Relaxed structures: amorphous Si62Al22Ba16 oxynitride with 52% N

A learned potential made each cell by melting and quenching, and DFT then relaxed it at 0 K.

A cell of the glass, with its volume free (Al9Ba7N29O27Si25), relaxed in r2SCAN+rVV10:
97
Lattice="11.0862 0 0 0 11.0862 0 0 0 11.0862" pbc="T T T"
O 4.862 8.674 0.072
N 6.681 2.455 0.168
O 8.729 5.967 0.154
Al 6.14 9.881 0.222
N 3.175 4.192 0.452
N 10.753 7.716 0.69
N 2.48 10.199 0.676
Si 10.305 6.134 0.867
Ba 5.791 6.291 0.901
Ba 9.826 2.787 1.073
Si 3.91 9.458 1.257
N 5.007 10.787 1.533
Al 0.903 10.946 1.458
O 7.321 9.785 1.564
Si 6.614 2.729 1.825
O 0.965 1.546 1.959
Si 3.596 4.012 2.112
O 7.579 4.059 2.084
Si 6.434 10.929 2.419
N 5.037 3.137 2.452
N 9.933 5.54 2.46
O 3.653 5.613 2.534
N 3.606 8.366 2.491
N 7.365 1.314 2.611
O 7.355 6.632 2.726
O 0.49 9.902 2.787
Ba 9.239 8.543 2.856
Si 8.214 5.32 2.952
O 2.473 3.36 3.075
Si 1.168 2.413 3.332
Si 3.162 6.958 3.301
Al 1.951 9.082 3.324
O 1.62 7.325 3.644
N 10.913 3.232 3.807
Si 10.317 4.753 4.054
O 6.301 10.785 4.055
Si 7.352 0.986 4.428
Al 5.061 2.769 4.398
O 1.482 1.351 4.545
N 8.652 4.804 4.495
N 2.682 9.978 4.684
O 4.038 1.431 4.785
O 3.927 6.775 4.764
N 6.737 2.391 5.026
O 7.561 8.678 4.986
Si 2.797 0.477 5.056
O 4.787 4.317 5.147
O 0.023 5.594 5.252
N 8.484 0.197 5.554
Al 7.712 3.773 5.637
Ba 5.023 8.987 5.553
Si 3.973 5.499 5.788
O 2.456 4.95 6.061
Si 8.118 9.657 6.086
Ba 0.488 9.612 6.398
Si 1.055 5.679 6.48
O 2.396 0.467 6.736
Ba 0.538 2.376 6.703
O 8.986 2.835 6.785
O 9.247 8.703 6.936
O 1.354 7.162 7.02
Al 8.777 1.057 7.229
N 7.058 4.459 7.206
N 4.598 6.183 7.265
N 4.854 0.154 7.604
N 7.31 9.891 7.649
O 0.6 4.708 7.736
O 3.114 9.086 7.736
Al 6.412 5.915 7.95
Si 3.329 10.729 7.855
N 10.232 0.489 8.135
Si 8.05 3.453 8.095
Si 6.307 0.046 8.315
Si 8.393 8.682 8.408
N 7.432 1.754 8.491
Al 2.125 7.781 8.474
Si 4.108 5.783 8.802
N 7.544 7.155 8.787
N 9.01 4.393 9.168
Al 10.783 5.074 9.161
N 10.21 6.8 9.16
O 2.559 0.038 9.257
O 5.465 5.402 9.519
N 2.649 6.137 9.505
N 1.066 8.783 9.51
Si 8.7 6.109 9.571
N 9.364 9.316 9.688
Si 9.974 11 9.71
N 6.405 11.038 9.997
Si 10.647 8.16 10.144
Si 7.369 1.362 10.221
Si 1.613 10.199 10.279
O 8.903 0.885 10.594
Si 2.049 5.144 10.832
N 0.213 11.027 10.811
Ba 4.041 1.575 10.963
N 0.377 4.999 10.965

A cell of the glass, with its volume free (Al9Ba7N31O28Si27), relaxed in r2SCAN+rVV10:
102
Lattice="11.0479 0 0 0 11.0479 0 0 0 11.0479" pbc="T T T"
N 10.279 2.289 0.145
O 3.25 4.575 0.152
N 1.386 0.525 0.305
O 7.889 9.54 0.253
Si 1.279 9.783 0.344
Al 4.118 2.845 0.416
O 5.362 8.747 0.498
Si 4.562 7.29 0.578
O 9.32 7.325 0.622
N 10.627 9.725 0.6
Al 10.628 0.55 0.719
O 4.024 0.91 0.803
Si 8.702 2.116 0.863
Ba 0.69 4.388 1.085
O 5.453 5.99 1.051
Si 2.6 0.467 1.471
O 9.097 0.716 1.684
N 3.378 7.246 1.723
N 2.334 9.832 1.824
Ba 6.394 0.432 1.892
N 7.854 3.129 1.885
N 4.47 3.333 2.108
Al 4.02 5.325 2.105
O 9.308 5.263 2.098
Si 9.624 6.883 2.158
O 0.226 6.9 2.304
O 2.481 1.485 2.739
Si 3.112 8.576 2.723
Si 8.455 4.171 3.042
N 2.182 5.134 3.099
Si 3.87 2.267 3.303
N 8.792 7.697 3.318
Si 1.251 6.515 3.534
N 4.367 9.106 3.828
O 0.083 1.218 3.99
O 9.64 3.504 3.998
N 7.447 5.198 4.025
N 4.476 5.798 4.047
Ba 9.564 10.105 3.965
N 2.128 7.881 4.061
N 4.609 0.987 4.295
Si 3.123 4.77 4.46
Si 8.076 6.823 4.516
N 3.511 3.197 4.642
O 7.125 10.962 4.577
O 0.301 5.881 4.739
Al 5.353 10.398 4.732
Si 10.481 2.397 4.838
Si 5.978 5.617 4.82
Al 3.858 7.536 4.785
Ba 1.988 10.824 4.848
N 6.525 7.245 5.154
Al 4.556 2.233 5.714
O 9.329 1.533 5.782
O 9.07 6.704 5.831
Al 7.571 1.035 5.871
N 0.633 3.228 5.859
O 6.423 2.456 5.951
Si 0.848 4.961 5.961
N 2.561 5.299 6.048
N 5.581 4.837 6.396
O 10.46 10.042 6.418
O 8.366 4.264 6.541
Si 5.848 8.097 6.489
N 5.354 9.81 6.514
N 4.313 7.281 6.643
Si 6.848 3.774 6.918
Si 4.05 5.626 6.976
Si 9.207 5.586 6.978
O 1.031 0.898 7.148
Al 10.263 0.545 7.164
N 3.33 2.325 7.225
Si 1.535 2.441 7.18
N 10.901 5.446 7.307
N 7.191 8.471 7.508
N 7.394 0.447 7.59
Si 6.572 10.074 7.73
Ba 0.632 8.253 7.942
O 8.427 6.134 8.307
O 7.002 3.224 8.425
N 3.811 4.902 8.52
N 9.689 1.557 8.588
Si 3.866 3.21 8.575
N 1.036 3.163 8.704
Si 8.136 7.708 8.678
Si 0.433 4.838 8.831
Al 7.861 1.661 8.897
Ba 3.51 11.033 9.23
N 9.432 8.554 9.269
O 6.036 9.994 9.361
Si 10.536 2.63 9.52
O 10.109 4.295 9.622
N 1.397 5.897 9.65
N 4.539 2.415 9.792
Si 3.03 5.639 9.91
O 6.989 7.502 9.908
O 1.866 9.177 10.039
O 3.965 6.968 10.13
Si 6.584 8.959 10.516
O 7.641 1.764 10.672
Ba 7.327 4.872 10.719
Si 9.403 8.805 10.927

A cell of the glass, with its volume free (Al10Ba6N30O28Si26), relaxed in r2SCAN+rVV10:
100
Lattice="10.9631 0 0 0 10.9631 0 0 0 10.9631" pbc="T T T"
Si 2.108 3.011 0.121
N 9.727 0.079 0.34
N 3.323 7.233 0.37
O 7.349 9.984 0.385
Al 5.92 0.086 0.562
O 4.678 4.177 0.646
Si 1.907 6.345 0.734
N 2.111 4.605 0.856
Si 6.999 2.846 1.169
N 10.475 8.526 1.169
O 8.713 2.922 1.312
O 9.507 5.746 1.305
O 5.728 7.171 1.332
Si 4.344 8.138 1.375
N 4.8 9.871 1.387
N 0.886 0.237 1.558
N 2.77 2.362 1.628
N 7.02 4.564 1.605
Si 10.506 10.104 1.654
Si 3.514 3.915 1.811
Si 8.697 4.504 2.005
N 6.339 1.461 2.171
Al 10.398 7.042 2.178
N 1.242 6.653 2.298
Al 5.719 5.633 2.358
Si 1.868 1.204 2.571
N 3.598 8.413 2.92
Ba 7.233 8.83 2.928
Si 4.041 10.047 2.944
N 4.293 4.513 3.192
O 9.892 10.116 3.18
O 2.949 0.22 3.254
Ba 9.405 1.643 3.458
N 9.273 4.397 3.575
O 9.522 7.608 3.648
Al 2.104 7.688 3.573
O 0.946 1.938 3.669
O 5.742 6.765 3.749
Si 5.933 1.125 3.889
Ba 0.978 4.442 3.909
O 6.707 4.584 4.239
N 5.214 10.512 4.196
Si 10.253 8.921 4.37
N 0.895 8.549 4.608
Si 5.178 4.136 4.665
Si 8.217 4.546 4.853
O 7.265 0.85 4.957
N 5.44 2.458 4.995
O 3.147 6.889 5.059
Si 4.85 6.861 5.069
O 9.45 9.591 5.587
O 8.166 3.079 5.66
O 5.487 8.223 5.719
Si 4.811 9.758 5.804
O 3.24 9.51 5.881
Si 6.869 2.128 5.982
N 4.91 5.331 6.004
O 8.447 5.605 6.048
O 2.111 4.493 6.155
Al 1.707 8.722 6.209
O 10.539 3.952 6.516
Al 2.891 5.953 6.667
Ba 8.125 8.131 7.134
Ba 10.158 0.866 7.222
Si 1.055 3.779 7.181
O 1.442 7.07 7.191
N 5.424 10.351 7.289
Al 9.289 4.837 7.45
O 0.981 9.782 7.38
N 1.397 2.218 7.497
N 6.86 1.948 7.647
Si 5.243 5.576 7.858
O 6.438 6.617 8.099
O 9.992 6.38 8.155
N 3.72 6.126 8.268
Al 6.59 0.327 8.358
O 1.053 4.766 8.51
Si 0.617 6.326 8.494
N 2.975 0.413 8.634
Si 4.299 10.323 8.628
Si 1.925 10.024 8.701
N 8.504 4.027 8.833
N 5.645 4.181 8.807
Si 2.271 1.904 8.857
Si 7.101 3.195 8.866
N 3.292 8.98 8.87
O 8.171 10.791 8.916
Al 3.136 7.314 9.502
O 5.444 10.914 9.729
N 3.306 2.914 9.81
O 9.214 8.665 9.781
N 0.773 10.117 9.906
N 1.106 6.999 10.014
Si 4.883 3.433 10.13
N 1.054 1.954 10.252
Ba 7.72 6.243 10.285
Al 10.932 8.505 10.384
Si 8.628 10.117 10.352
N 6.411 2.486 10.5
Si 0.424 0.51 10.874

A cell of the glass, with its volume free (Al9Ba7N31O28Si27), relaxed in r2SCAN+rVV10:
102
Lattice="11.2217 0 0 0 11.2217 0 0 0 11.2217" pbc="T T T"
N 5.698 7.067 0.015
Si 3.737 9.852 0.016
N 7.815 8.992 0.124
N 7.553 0.772 0.168
O 5.341 9.831 0.23
Al 2.378 1.471 0.439
N 9.733 10.446 0.386
O 5.27 2.256 0.636
Al 0.727 8.1 0.625
Si 6.261 8.56 0.572
N 9.884 2.537 0.926
N 0.778 0.8 1.03
Si 4.859 5.911 1.056
O 10.205 7.804 1.138
Si 9.179 9.065 1.17
Si 8.494 1.584 1.428
Ba 1.396 4.788 1.378
Ba 8.589 5.178 1.409
O 3.182 9.114 1.366
N 5.959 4.821 1.711
O 2.925 2.38 1.889
Si 5.921 3.212 1.983
Si 10.889 1.562 2.058
N 3.635 6.424 2.054
O 6.186 8.427 2.221
O 1.29 7.757 2.3
N 7.347 2.382 2.355
Si 2.935 7.89 2.483
N 9.451 0.792 2.659
N 8.673 9.387 2.771
O 4.557 0.368 2.866
Si 3.774 1.865 3.151
Al 6.234 1.125 3.306
Si 7.4 8.419 3.3
N 0.491 2.194 3.44
N 5.171 2.726 3.47
O 10.098 4.434 3.581
O 2.09 11.009 3.65
N 7.974 6.846 3.656
Al 3.692 10.266 3.838
Si 8.972 10.796 3.769
O 1.466 4.768 3.983
N 3.343 8.468 4.046
Ba 10.671 7.596 4.06
Si 0.229 3.773 4.179
N 7.327 0.088 4.323
Si 1.507 1.109 4.348
Ba 4.07 5.158 4.341
O 2.931 1.97 4.575
N 10.057 10.257 4.894
N 6.804 8.714 4.953
Si 7.077 7.002 5.066
Ba 8.408 2.98 5.211
O 4.779 10.681 5.218
Si 6.374 10.331 5.415
O 11.187 3.348 5.773
N 6.378 5.784 5.79
Al 2.711 8.29 5.77
N 0.906 0.717 5.896
O 1.052 9.02 5.871
Si 0.055 10.375 5.995
O 2.684 6.566 6.364
Si 0.197 2.044 6.754
O 6.627 10.933 6.925
O 4.322 4.483 7.082
O 9.915 1.644 7.217
Al 6.079 4.902 7.26
O 3.387 8.998 7.251
Ba 4.109 1.338 7.443
O 7.139 3.463 7.37
Si 3.245 5.62 7.579
O 10.802 10.302 7.572
O 1.298 2.461 7.89
Al 9.764 0.278 8.37
Si 4.333 8.53 8.508
N 5.935 8.85 8.532
Si 6.673 10.32 8.475
N 2.119 4.948 8.638
Ba 0.911 8.326 8.606
N 4.082 6.765 8.725
N 6.573 5.308 8.998
N 8.27 10.611 9.009
Si 7.245 3.66 9.057
Si 1.558 3.434 9.219
O 5.778 0.231 9.415
N 5.849 2.753 9.561
N 8.649 3.287 9.836
Si 5.392 6.144 9.813
O 3.431 9.09 9.813
N 10.617 0.973 9.85
Al 2.716 6.047 10.03
O 0.154 3.603 10.072
N 2.681 2.703 10.277
Si 10.071 2.581 10.364
Si 6.201 1.402 10.537
Al 4.384 3.326 10.538
Si 8.294 10.559 10.701
N 4.213 5.138 10.798
N 1.363 6.815 10.807
O 0.79 9.658 10.853
O 3.317 0.148 11.117
Si 11.192 11.096 11.072

A cell of the glass, with its volume free (Al9Ba7N29O27Si25), relaxed in r2SCAN+rVV10:
97
Lattice="10.7935 0 0 0 10.7935 0 0 0 10.7935" pbc="T T T"
Al 9.11 7.901 0.013
N 6.326 2.291 0.383
O 6.31 4.938 0.39
Ba 4.079 6.833 0.537
Si 5.19 3.647 0.591
O 5.873 10.346 0.553
N 1.906 2.325 0.654
Si 2.852 0.778 0.857
O 9.033 0.648 1.042
Ba 8.854 3.522 1.266
Si 5.897 0.923 1.438
O 8.097 8.919 1.43
N 9.245 6.701 1.469
N 4.277 1.375 1.553
Si 1.288 3.046 2.09
N 4.526 3.907 2.226
N 2.168 10.715 2.215
Al 8.368 10.426 2.287
O 10.762 2.109 2.401
Si 8.112 7.561 2.422
O 6.578 7.022 2.467
N 1.043 4.703 2.707
Al 10.483 6.203 2.671
Al 0.51 0.493 2.855
N 6.788 0.523 2.91
Si 3.99 2.375 2.894
N 3.261 6.908 3.026
Al 3.011 5.095 3.174
O 9.951 10.218 3.187
N 2.393 2.648 3.336
N 0.533 7.68 3.509
N 9.356 5.041 3.752
Si 2.908 10.786 3.799
Ba 6.515 4.937 3.889
Si 2.183 7.705 4.045
N 8.537 8.162 3.998
N 4.358 1.079 4.102
Si 10.128 8.762 4.127
Ba 5.605 8.523 4.189
Si 10.728 4.376 4.328
Si 6.099 0.993 4.513
N 1.413 0.606 4.616
O 3.528 4.608 4.747
N 2.719 9.307 4.724
Si 1.689 2.269 4.857
O 6.861 2.399 4.94
O 0.187 2.876 4.891
O 0.557 5.178 5.624
O 2.278 7.02 5.591
N 10.644 9.276 5.678
Si 1.299 10.099 5.793
N 6.226 10.777 5.917
O 5.464 6.722 5.998
N 2.7 2.525 6.144
Si 3.668 3.98 6.231
O 7.439 4.994 6.428
Ba 9.208 6.749 6.437
Al 7.151 3.202 6.564
Si 1.681 5.861 6.555
N 5.276 3.941 6.667
Si 5.919 5.484 6.936
O 8.868 2.964 7.244
Ba 3.746 8.328 7.241
Ba 8.805 10.51 7.167
Si 5.646 0.694 7.317
N 2.866 5.003 7.366
N 1.695 10.721 7.369
O 4.075 0.771 7.456
Si 2.582 1.463 7.489
O 0.796 6.653 7.669
O 7.417 8.378 7.729
O 6.508 2.024 7.803
N 6.051 6.037 8.56
N 2.203 2.449 8.792
Si 9.202 2.976 8.839
O 5.93 0.111 8.928
Si 6.549 7.713 8.879
Al 2.746 4.266 9.102
Si 1.012 6.94 9.281
O 1.828 8.375 9.321
Al 1.693 10.144 9.271
N 8.638 1.395 9.375
O 8.051 4.193 9.417
Al 6.861 1.596 9.544
N 5.181 8.468 9.515
N 10.538 3.307 9.783
Si 7.052 5.413 9.795
O 10.338 7.094 9.826
O 1.994 5.761 9.867
O 9.209 9.521 9.938
N 0.444 0.495 10.017
Si 0.979 2.174 9.959
Si 4.936 10.031 10.034
O 7.611 7.011 10.071
O 4.136 4.062 10.225
Si 9.56 0.272 10.33
N 3.308 10.597 10.255

A cell of the glass, with its volume free (Al10Ba6N30O28Si26), relaxed in r2SCAN+rVV10:
100
Lattice="11.1099 0 0 0 11.1099 0 0 0 11.1099" pbc="T T T"
Si 2.296 5.965 0.175
N 5.608 8.701 0.323
N 0.597 5.673 0.413
Ba 0.79 0.566 0.692
N 10.21 3.233 0.819
Al 0.724 3.838 0.79
N 3.803 2.525 0.907
O 9.493 6.911 0.876
N 2.811 9.166 1.018
Si 5.202 1.572 1.111
Ba 7.864 10.133 1.077
N 5.475 5.264 1.352
Si 4.593 9.444 1.444
Si 8.668 2.876 1.492
N 4.94 0.001 1.568
N 2.94 6.497 1.663
Si 10.789 6.478 1.761
O 0.526 7.89 1.896
Si 2.135 7.968 2.11
O 6.128 2.331 2.174
O 8.804 1.402 2.252
N 1.66 3.665 2.277
Si 3.144 2.926 2.511
Si 4.238 5.697 2.484
N 8.058 4.069 2.579
Al 6.199 3.982 2.731
O 0.25 0.663 3.092
N 10.573 5.552 3.161
N 4.638 9.228 3.174
N 3.021 1.455 3.27
N 4.154 4.161 3.338
Al 4.224 0.03 3.384
Al 0.643 4.169 3.639
Si 9.261 4.528 3.614
Al 9.875 1.334 3.69
O 2.294 8.003 3.707
O 10.219 3.147 3.947
O 4.546 6.631 3.865
Al 1.6 0.783 4.151
Si 3.861 8.122 4.198
O 2.585 10.481 4.549
O 5.229 0.654 4.702
O 6.217 4.219 4.802
O 9.541 0.203 4.947
O 8.688 5.039 5.072
O 1.421 4.177 5.181
Al 4.482 4.219 5.258
N 1.017 1.397 5.858
Si 7.431 4.369 5.93
N 3.753 8.469 5.876
Si 4.52 1.285 5.973
N 3.523 2.692 6.003
Si 2.9 9.915 6.03
Si 1.743 2.912 6.15
Ba 6.503 8.7 6.187
O 9.123 8.899 6.199
O 7.888 2.825 6.253
Si 9.085 10.526 6.285
N 7.535 11.059 6.654
O 3.781 0.019 6.765
O 1.487 9.961 6.893
Si 7.278 1.525 7.065
O 5.635 1.813 7.071
Ba 9.649 6.576 7.055
Si 0.717 0.318 7.164
N 4.508 4.892 7.157
N 7.204 5.445 7.212
Ba 2.77 6.752 7.71
N 10.195 10.99 7.67
Al 3.585 3.423 7.8
N 1.655 3.539 7.757
Si 5.865 5.256 8.24
O 1.319 0.993 8.539
N 7.709 1.664 8.733
O 6.233 8.853 8.701
Si 9.36 0.916 9.04
Si 0.891 2.555 8.952
Ba 5.064 11.105 9.028
N 10.278 2.416 9.169
O 3.817 2.459 9.241
O 10.3 7.833 9.304
Al 10.544 9.605 9.35
N 5.368 6.461 9.527
O 3.756 8.877 9.484
N 5.98 4.09 9.588
O 9.676 5.016 9.654
Si 6.882 2.652 9.923
Si 5.386 8.149 9.868
O 1.153 9.647 9.945
O 2.116 7.228 10.245
Si 9.579 3.514 10.338
N 9.542 10.847 10.255
Al 10.226 6.476 10.439
N 1.496 2.915 10.497
Si 2.434 8.822 10.47
Si 3.17 3.144 10.581
N 3.397 4.865 10.561
O 5.992 1.539 10.77
Si 5.176 5.198 10.76
N 8.062 3.048 10.998
